Relaxed structures: P4/mmm CoPt(001) on Fm-3m ThGe(100)

5 cells of CoPt(001) on 2 of ThGe(100), with [2-10] along [001]; the film is strained by +1.7% and +1.7% in the plane and −1.8% along its normal. The learned potential PET-MAD placed the film on the substrate, for up to three pairs of terminations. DFT then relaxed up to 6 Å on each side of the interface, with the rest of the substrate held and the rest of the film rigid, and the same atoms of each slab alone.

The interface (20 Co, 8 Ge, 20 Pt and 8 Th atoms), relaxed in r2SCAN+rVV10:
56
Lattice="4.2951 4.2951 0 -4.2951 4.2951 0 0 0 38.4" pbc="T T F"
Ge -4.288 4.295 7.215
Ge 0.007 4.295 7.215
Th -2.142 2.148 7.383
Th -2.142 6.444 7.383
Th 0.002 0.004 10.333
Ge -2.15 2.153 10.315
Ge 2.146 2.153 10.315
Th 0.002 4.299 10.333
Ge -0.002 0.019 13.304
Th -2.154 2.165 13.332
Th 2.122 2.189 13.314
Ge -0.031 4.334 13.322
Ge 1.972 2.337 16.282
Th -4.236 4.28 16.26
Th -0.151 4.475 16.31
Ge -2.044 2.136 16.794
Co -0.016 2.553 18.414
Co -1.73 6.319 18.514
Co -2.622 3.753 18.588
Co 0.849 5.61 18.622
Co 3.214 4.683 18.665
Pt 1.606 3.727 20.308
Pt -0.891 4.607 20.262
Pt 0.803 1.147 20.368
Pt -0.083 7.212 20.35
Pt -1.774 2.077 20.482
Co -0.019 2.917 22.191
Co -2.636 3.788 22.195
Co 3.364 4.584 22.192
Co 0.759 5.46 22.18
Co -1.794 6.318 22.16
Pt 0.792 1.178 24.007
Pt -1.785 2.037 24.007
Pt 1.651 3.755 24.007
Pt -0.926 4.614 24.007
Pt -0.067 7.191 24.007
Co -0.067 2.896 25.828
Co -2.644 3.755 25.828
Co 3.369 4.614 25.828
Co 0.792 5.473 25.828
Co -1.785 6.332 25.828
Pt 0.792 1.178 27.65
Pt -1.785 2.037 27.65
Pt 1.651 3.755 27.65
Pt -0.926 4.614 27.65
Pt -0.067 7.191 27.65
Co -0.067 2.896 29.471
Co -2.644 3.755 29.471
Co 3.369 4.614 29.471
Co 0.792 5.473 29.471
Co -1.785 6.332 29.471
Pt 0.792 1.178 31.293
Pt -1.785 2.037 31.293
Pt 1.651 3.755 31.293
Pt -0.926 4.614 31.293
Pt -0.067 7.191 31.293

The strained slab of P4/mmm CoPt(001) alone (20 Co and 20 Pt atoms), relaxed in r2SCAN+rVV10:
40
Lattice="4.2951 4.2951 0 -4.2951 4.2951 0 0 0 25.92" pbc="T T F"
Co -0.08 2.917 6.631
Co -2.657 3.776 6.631
Co 3.356 4.635 6.631
Co 0.779 5.494 6.631
Co -1.798 6.353 6.631
Pt 0.779 1.199 8.413
Pt -1.798 2.058 8.413
Pt 1.638 3.776 8.413
Pt -0.939 4.635 8.413
Pt -0.08 7.212 8.413
Co -0.08 2.917 10.22
Co -2.657 3.776 10.22
Co 3.356 4.635 10.22
Co 0.779 5.494 10.22
Co -1.798 6.353 10.22
Pt 0.779 1.199 12.049
Pt -1.798 2.058 12.049
Pt 1.638 3.776 12.049
Pt -0.939 4.635 12.049
Pt -0.08 7.212 12.049
Co -0.08 2.917 13.871
Co -2.657 3.776 13.871
Co 3.356 4.635 13.871
Co 0.779 5.494 13.871
Co -1.798 6.353 13.871
Pt 0.779 1.199 15.692
Pt -1.798 2.058 15.692
Pt 1.638 3.776 15.692
Pt -0.939 4.635 15.692
Pt -0.08 7.212 15.692
Co -0.08 2.917 17.514
Co -2.657 3.776 17.514
Co 3.356 4.635 17.514
Co 0.779 5.494 17.514
Co -1.798 6.353 17.514
Pt 0.779 1.199 19.335
Pt -1.798 2.058 19.335
Pt 1.638 3.776 19.335
Pt -0.939 4.635 19.335
Pt -0.08 7.212 19.335

The interface (20 Co, 8 Ge, 20 Pt and 8 Th atoms), relaxed in r2SCAN+rVV10:
56
Lattice="4.2951 4.2951 0 -4.2951 4.2951 0 0 0 38.4" pbc="T T F"
Ge -4.288 4.295 7.093
Ge 0.007 4.295 7.093
Th -2.142 2.148 7.262
Th -2.142 6.444 7.262
Th 0.002 0.004 10.212
Ge -2.15 2.153 10.194
Ge 2.146 2.153 10.194
Th 0.002 4.299 10.212
Ge -0.012 0.015 13.176
Th 2.144 2.149 13.236
Th -2.161 2.163 13.195
Ge 0 4.295 13.174
Ge -2.228 2.23 16.1
Th 0.057 4.239 16.15
Th 4.19 4.354 16.159
Ge -2.063 6.359 16.697
Pt -1.89 2.067 18.526
Pt 0.693 1.207 18.64
Pt 1.55 3.785 18.577
Pt -0.179 7.196 18.608
Pt -1.051 4.654 18.688
Co -0.193 2.937 20.383
Co -2.799 3.723 20.388
Co 3.282 4.662 20.383
Co 0.75 5.457 20.387
Co -1.884 6.397 20.461
Pt 0.681 1.199 22.223
Pt -1.885 2.06 22.233
Pt 1.547 3.788 22.24
Pt -1.034 4.628 22.218
Pt -0.16 7.208 22.237
Co -0.17 2.917 24.041
Co -2.748 3.776 24.041
Co 3.266 4.635 24.041
Co 0.689 5.494 24.041
Co -1.889 6.353 24.041
Pt 0.689 1.199 25.862
Pt -1.889 2.058 25.862
Pt 1.548 3.776 25.862
Pt -1.03 4.635 25.862
Pt -0.17 7.212 25.862
Co -0.17 2.917 27.684
Co -2.748 3.776 27.684
Co 3.266 4.635 27.684
Co 0.689 5.494 27.684
Co -1.889 6.353 27.684
Pt 0.689 1.199 29.505
Pt -1.889 2.058 29.505
Pt 1.548 3.776 29.505
Pt -1.03 4.635 29.505
Pt -0.17 7.212 29.505
Co -0.17 2.917 31.327
Co -2.748 3.776 31.327
Co 3.266 4.635 31.327
Co 0.689 5.494 31.327
Co -1.889 6.353 31.327

The strained slab of P4/mmm CoPt(001) alone (20 Co and 20 Pt atoms), relaxed in r2SCAN+rVV10:
40
Lattice="4.2951 4.2951 0 -4.2951 4.2951 0 0 0 25.92" pbc="T T F"
Pt 0.687 1.199 6.647
Pt -1.891 2.058 6.647
Pt 1.546 3.776 6.647
Pt -1.032 4.635 6.647
Pt -0.172 7.212 6.647
Co -0.172 2.917 8.361
Co -2.75 3.776 8.361
Co 3.264 4.635 8.361
Co 0.686 5.494 8.361
Co -1.891 6.353 8.361
Pt 0.686 1.199 10.261
Pt -1.891 2.058 10.261
Pt 1.545 3.776 10.261
Pt -1.032 4.635 10.261
Pt -0.173 7.212 10.261
Co -0.173 2.917 12.049
Co -2.75 3.776 12.049
Co 3.263 4.635 12.049
Co 0.686 5.494 12.049
Co -1.891 6.353 12.049
Pt 0.686 1.199 13.871
Pt -1.891 2.058 13.871
Pt 1.545 3.776 13.871
Pt -1.032 4.635 13.871
Pt -0.173 7.212 13.871
Co -0.173 2.917 15.692
Co -2.75 3.776 15.692
Co 3.263 4.635 15.692
Co 0.686 5.494 15.692
Co -1.891 6.353 15.692
Pt 0.686 1.199 17.514
Pt -1.891 2.058 17.514
Pt 1.545 3.776 17.514
Pt -1.032 4.635 17.514
Pt -0.173 7.212 17.514
Co -0.173 2.917 19.335
Co -2.75 3.776 19.335
Co 3.263 4.635 19.335
Co 0.686 5.494 19.335
Co -1.891 6.353 19.335
